Relaxed surfaces of RuSeTe (P213)

Miller indices refer to the conventional cell with roughly a = 6.2 Å. A slab's termination, or an adsorbate's site, needn't be the most stable one. Unless it was free, the lattice is the bulk crystal's, which may come from another functional.

A (221) slab (20 Ru, 20 Se and 20 Te atoms), relaxed in r2SCAN+rVV10 with the first 26 atoms held:
60
Lattice="8.7561 0 0 4.3781 13.1342 0 0 0 25.824" pbc="T T F"
Se 9.879 4.359 10.835
Te 8.756 7.66 10.834
Se 6.567 2.582 11.338
Te 12.046 12.409 11.359
Ru 6.514 6.602 11.628
Ru 2.189 6.514 11.653
Se 1.066 0.711 11.867
Te 6.567 10.574 11.878
Se 4.378 5.482 12.422
Te 3.277 8.76 12.391
Ru 8.756 2.901 12.585
Ru 4.431 2.954 12.66
Te 4.378 0.363 12.898
Se 9.879 10.197 12.899
Te 7.668 5.112 13.423
Se 6.567 8.419 13.402
Ru 6.514 12.44 13.692
Ru 10.945 12.352 13.717
Te 2.189 3.277 13.942
Se 9.823 6.548 13.931
Te 7.655 1.463 14.455
Se 4.378 11.319 14.486
Ru 8.756 8.738 14.649
Ru 4.431 8.791 14.724
Se 5.501 2.9 14.963
Te 4.378 6.2 14.962
Se 2.156 4.472 7.523
Se 5.45 2.209 7.926
Ru 4.294 4.169 8.526
Te 8.804 1.743 8.63
Ru 8.899 4.328 8.705
Se 5.912 11.503 9.109
Te 3.322 6.665 9.245
Se 10.918 10.015 9.416
Ru 6.501 0.89 9.646
Ru 2.143 0.634 9.746
Te 6.57 4.788 9.776
Se 5.473 8.065 9.775
Se 8.79 12.79 10.331
Te 3.255 2.869 10.383
Ru 4.311 10.226 10.466
Ru 8.919 10.257 10.683
Te 7.639 10.904 15.445
Se 2.21 1.15 15.457
Ru 6.556 4.992 15.741
Ru 2.104 5.078 15.693
Se 9.734 12.446 15.878
Te 10.923 9.184 16.183
Se 8.749 3.978 16.532
Te 7.655 7.26 16.608
Ru 4.352 1.458 16.71
Ru 8.83 1.499 16.668
Se 5.54 8.787 17.017
Te 4.473 12.068 17.014
Te 3.877 4.014 17.377
Ru 6.61 10.867 17.692
Ru 10.825 11.419 17.686
Te 6.623 1.032 18.091
Te 3.056 0.205 18.668
Se 8.743 10.997 18.806

A (211) slab (20 Ru, 20 Se and 20 Te atoms), relaxed in r2SCAN+rVV10 with the first 24 atoms held:
60
Lattice="8.7561 0 0 0 10.724 0 0 0 27.6938" pbc="T T F"
Se 5.445 2.223 11.617
Te 7.655 4.918 11.637
Ru 6.514 0.022 12.296
Te 0 1.343 12.258
Se 2.189 4.056 12.265
Te 2.189 6.695 12.265
Se 4.378 9.372 12.298
Ru 2.189 10.659 12.265
Se 5.501 5.797 12.881
Te 7.668 8.492 12.901
Ru 4.378 3.596 13.468
Ru 0.053 3.596 13.56
Se 1.066 9.372 14.145
Te 3.277 1.343 14.165
Se 6.567 0.481 14.793
Te 6.567 3.12 14.793
Se 0 5.797 14.825
Ru 6.567 7.085 14.793
Ru 2.136 7.171 14.824
Te 4.378 8.492 14.786
Se 1.123 2.223 15.409
Te 3.29 4.918 15.428
Ru 0 0.022 15.996
Ru 4.431 0.022 16.087
Se 2.111 0.221 7.393
Se 5.667 1.994 8.052
Ru 4.249 0.165 8.463
Ru 0.145 0.093 8.686
Te 3.339 8.373 9.052
Se 0.993 5.746 9.172
Te 4.402 4.952 9.539
Se 6.584 7.576 9.715
Te 6.564 10.188 9.73
Se 0.023 2.222 9.765
Ru 6.511 3.382 9.83
Ru 2.05 3.736 9.885
Se 1.144 9.359 10.315
Te 3.23 1.398 10.393
Ru 0.003 7.157 10.912
Ru 4.454 7.182 11.053
Se 5.404 5.81 16.645
Te 7.747 8.443 16.676
Ru 6.477 3.692 17.328
Te 8.738 4.857 17.268
Se 2.247 7.688 17.297
Te 2.187 10.309 17.295
Ru 2.134 3.51 17.357
Se 4.371 2.317 17.465
Se 5.524 9.288 17.8
Te 7.63 1.349 18.051
Ru 4.425 7.217 18.518
Ru 0.186 7.054 18.563
Se 1.136 2.112 19.25
Te 2.533 5.435 19.256
Te 6.638 5.977 19.468
Ru 6.423 10.311 19.689
Ru 2.11 10.669 19.752
Te 4.424 1.259 19.927
Se 0.029 9.316 19.882
Te 4.069 8.93 20.539

A (302) slab (24 Ru, 24 Se and 24 Te atoms), relaxed in r2SCAN+rVV10:
72
Lattice="6.1915 0 0 0 22.3238 0 0 0 25.1502" pbc="T T F"
Te 2.305 19.967 7.093
Ru 6.115 18.889 7.522
Te 3.416 1.217 7.557
Se 3.889 17.902 7.617
Se 5.943 12.283 7.775
Ru 0.006 14.496 8.471
Ru 3.373 3.497 8.558
Te 2.377 11.336 8.815
Te 0.8 16.977 8.897
Se 0.761 0.253 8.952
Se 2.192 5.651 8.953
Te 3.706 14.768 9.115
Ru 6.031 10.391 9.206
Ru 3.069 21.533 9.159
Se 5.589 3.592 9.317
Se 3.904 9.223 9.382
Te 5.451 20.447 9.351
Ru 3.141 17.259 9.95
Ru 0.041 5.873 10.132
Te 0.746 8.355 10.633
Se 2.376 19.568 10.635
Te 2.396 2.765 10.731
Se 0.691 13.946 10.666
Ru 0.028 1.708 10.826
Ru 2.975 12.872 10.882
Te 3.821 6.208 11.045
Se 5.432 17.384 11.015
Se 3.906 0.646 11.079
Te 5.339 11.832 11.119
Ru 3.103 8.642 11.699
Ru 0.07 19.706 11.716
Te 2.32 16.541 12.309
Se 0.706 5.349 12.414
Se 2.3 10.968 12.372
Te 0.8 22.105 12.392
Ru 6.137 15.446 12.494
Ru 3.041 4.302 12.656
Se 3.802 14.399 12.736
Te 5.416 3.207 12.841
Se 5.395 8.78 12.778
Te 3.895 19.967 12.758
Ru 3.166 0.042 13.435
Ru 0.007 11.106 13.452
Te 2.243 7.916 14.031
Se 2.337 2.364 14.136
Te 0.725 13.54 14.105
Se 0.81 19.102 14.071
Ru 6.071 6.876 14.269
Ru 3.124 18.04 14.324
Te 5.492 16.983 14.419
Se 5.472 0.18 14.516
Se 3.787 5.802 14.484
Te 3.842 11.393 14.517
Ru 3.137 13.875 15.018
Ru 0.045 2.489 15.2
Se 0.808 10.525 15.769
Se 2.493 16.156 15.833
Te 2.356 21.625 15.799
Ru 2.935 9.357 15.945
Te 0.61 4.98 16.035
Ru 6.164 20.539 15.991
Se 5.287 14.097 16.197
Se 3.856 19.495 16.199
Te 3.896 2.771 16.253
Te 5.472 8.412 16.335
Ru 0.277 16.25 16.593
Ru 3.102 5.252 16.68
Se 2.848 7.465 17.376
Se 0.793 1.846 17.534
Ru 3.02 0.859 17.628
Te 0.32 18.531 17.593
Te 5.401 22.105 18.057

A (311) slab (24 Ru, 24 Se and 24 Te atoms), relaxed in r2SCAN+rVV10 with the first 26 atoms held:
72
Lattice="8.7561 0 0 4.3781 14.5204 0 0 0 26.0803" pbc="T T F"
Se 6.567 5.974 10.944
Te 6.567 8.573 11.403
Se 5.445 0.322 11.853
Se 9.879 7.582 11.853
Se 8.756 11.203 11.901
Ru 8.756 5.312 12.048
Ru 4.431 5.296 12.138
Ru 6.567 12.477 12.093
Ru 10.892 12.556 12.138
Te 7.655 2.972 12.342
Te 3.29 10.232 12.342
Te 4.378 13.864 12.331
Se 2.189 2.014 12.81
Te 2.189 4.613 13.27
Se 5.501 3.622 13.72
Se 5.445 10.882 13.72
Se 4.378 7.243 13.768
Ru 4.378 1.352 13.915
Ru 8.809 1.336 14.005
Ru 10.945 8.516 13.96
Ru 6.514 8.596 14.005
Te 7.668 6.272 14.208
Te 8.756 9.904 14.198
Te 7.655 13.532 14.208
Se 10.945 12.574 14.677
Te 6.567 0.653 15.137
Se 6.47 13.712 7.372
Se 5.73 0.686 8.216
Se 4.3 4.666 8.152
Se 5.34 8.183 8.178
Te 8.785 7.29 8.399
Ru 8.616 13.394 8.396
Te 7.609 3.686 8.489
Te 7.693 10.802 8.537
Ru 2.173 5.83 8.597
Ru 6.371 6.096 8.583
Ru 4.49 13.27 8.597
Se 10.944 9.881 9.032
Te 10.931 12.459 9.513
Se 5.501 11.547 9.937
Se 8.772 0.664 10.043
Se 9.782 4.284 9.975
Ru 4.357 9.243 10.139
Ru 6.583 1.878 10.189
Ru 8.82 9.271 10.282
Ru 2.135 1.993 10.373
Te 4.389 3.297 10.422
Te 3.272 6.92 10.531
Te 7.634 14.21 10.533
Se 5.452 14.161 15.43
Se 9.839 6.912 15.546
Se 8.716 3.313 15.696
Ru 6.492 4.549 15.836
Ru 2.05 4.645 15.8
Ru 4.459 11.947 15.79
Ru 8.815 11.911 15.873
Te 4.306 5.846 16.001
Te 3.25 2.251 16.158
Te 3.348 9.576 16.184
Se 6.692 8.704 16.532
Te 6.602 11.296 17.136
Se 9.847 10.197 17.43
Ru 2 0.25 17.482
Se 5.495 2.883 17.473
Ru 8.96 7.849 17.523
Ru 6.494 0.684 17.614
Ru 4.67 7.697 17.604
Se 8.823 13.854 17.576
Te 8.824 1.908 18.006
Te 6.989 6.096 17.996
Te 12.738 13.309 18.097
Te 2.405 7.2 18.748

A (111) slab (24 Ru, 24 Se and 24 Te atoms), relaxed in r2SCAN+rVV10 with the first 30 atoms held:
72
Lattice="8.7561 0 0 0 15.166 0 0 0 25.144" pbc="T T F"
Se 7.69 1.912 10.785
Se 3.255 5.703 10.785
Se 6.567 7.551 10.785
Se 3.312 9.495 10.785
Se 7.634 13.286 10.785
Se 2.189 15.134 10.785
Te 4.378 2.528 11.682
Te 0 10.111 11.682
Ru 0 0 12.072
Ru 4.378 7.583 12.072
Ru 6.62 3.761 12.158
Ru 2.189 3.853 12.158
Ru 8.703 7.552 12.158
Ru 2.242 11.344 12.158
Ru 6.567 11.436 12.158
Ru 4.325 15.135 12.158
Se 0 5.055 12.618
Se 4.378 12.638 12.618
Te 6.567 0.007 13.48
Te 1.101 1.892 13.48
Te 5.466 5.684 13.48
Te 2.189 7.59 13.48
Te 5.479 9.475 13.48
Te 1.088 13.267 13.48
Se 3.255 0.648 14.359
Se 6.567 2.495 14.359
Se 3.312 4.44 14.359
Se 7.634 8.231 14.359
Se 2.189 10.078 14.359
Se 7.69 12.023 14.359
Se 7.498 3.236 7.367
Se 3.328 14.588 7.421
Se 6.595 12.335 7.494
Te 4.376 7.59 8.004
Te 8.743 15.164 7.967
Ru 8.627 4.921 8.536
Ru 4.493 12.83 8.472
Ru 2.268 1.16 8.687
Ru 6.622 1.386 8.7
Ru 8.646 12.622 8.71
Ru 4.357 5.058 8.77
Ru 6.595 8.821 8.763
Ru 2.195 8.867 8.768
Se 4.387 2.551 9.017
Se 0.013 10.076 9.02
Te 1.044 6.911 9.826
Te 1.119 3.179 9.887
Te 6.55 5.051 9.929
Te 5.461 10.734 9.888
Te 2.197 12.613 9.883
Te 5.511 14.602 9.937
Te 0.013 5.053 15.286
Te 4.347 12.635 15.364
Ru 4.399 2.565 15.632
Ru 2.289 6.342 15.644
Ru 6.557 6.409 15.642
Ru 0.019 10.046 15.648
Ru 4.371 10.052 15.645
Ru 6.626 13.908 15.732
Ru 8.736 2.386 15.825
Ru 2.089 13.984 15.754
Se 8.719 0.024 16.083
Se 4.4 7.604 16.164
Te 0.699 7.89 16.987
Te 5.55 4.442 17.13
Te 5.431 0.673 17.175
Te 2.292 2.466 17.213
Te 6.544 10.131 17.16
Te 1.009 11.969 17.186
Se 7.182 12.67 17.749
Se 7.831 3.412 17.814
Se 2.925 15.053 17.771

A (311) slab (24 Ru, 24 Se and 24 Te atoms), relaxed in r2SCAN+rVV10 with the first 28 atoms held:
72
Lattice="8.7561 0 0 4.3781 14.5204 0 0 0 25.1521" pbc="T T F"
Te 4.378 3.304 10.464
Te 3.277 6.932 10.475
Te 7.668 14.192 10.475
Se 6.567 5.974 10.944
Te 6.567 8.573 11.403
Se 5.445 0.322 11.853
Se 9.879 7.582 11.853
Se 8.756 11.203 11.901
Ru 8.756 5.312 12.048
Ru 4.431 5.296 12.138
Ru 6.567 12.477 12.093
Ru 10.892 12.556 12.138
Te 7.655 2.972 12.342
Te 3.29 10.232 12.342
Te 4.378 13.864 12.331
Se 2.189 2.014 12.81
Te 2.189 4.613 13.27
Se 5.501 3.622 13.72
Se 5.445 10.882 13.72
Se 4.378 7.243 13.768
Ru 4.378 1.352 13.915
Ru 8.809 1.336 14.005
Ru 10.945 8.516 13.96
Ru 6.514 8.596 14.005
Te 7.668 6.272 14.208
Te 8.756 9.904 14.198
Te 7.655 13.532 14.208
Se 10.945 12.574 14.677
Se 6.546 13.864 7.309
Te 2.751 1.936 7.744
Se 5.311 0.895 8.094
Se 4.324 4.718 8.177
Se 5.369 8.22 8.165
Te 8.79 7.298 8.403
Ru 8.695 13.207 8.418
Te 7.599 3.699 8.477
Ru 2.159 5.829 8.569
Ru 6.402 6.12 8.57
Te 7.669 10.776 8.555
Ru 4.505 13.253 8.573
Se 10.954 9.902 9.041
Te 10.941 12.471 9.515
Se 5.489 11.544 9.95
Se 8.762 0.661 9.986
Se 9.769 4.297 9.968
Ru 6.524 1.901 10.138
Ru 4.36 9.251 10.133
Ru 2.158 2.005 10.232
Ru 8.821 9.252 10.284
Te 6.559 0.639 15.111
Se 5.446 14.151 15.424
Se 9.79 6.944 15.605
Se 8.73 3.308 15.681
Ru 6.502 4.524 15.814
Ru 2.057 4.648 15.833
Ru 4.441 11.949 15.792
Ru 8.804 11.926 15.888
Te 3.259 2.25 16.148
Te 4.367 5.878 16.056
Te 3.334 9.549 16.263
Se 6.665 8.665 16.377
Te 6.583 11.312 17.149
Se 5.511 2.88 17.448
Ru 8.616 7.97 17.433
Ru 2.004 0.224 17.477
Se 9.803 10.145 17.479
Ru 6.5 0.683 17.596
Ru 4.935 7.77 17.583
Se 8.84 13.851 17.567
Te 8.838 1.885 18.004
Te 7.04 5.958 18.131
Te 12.734 13.296 18.108
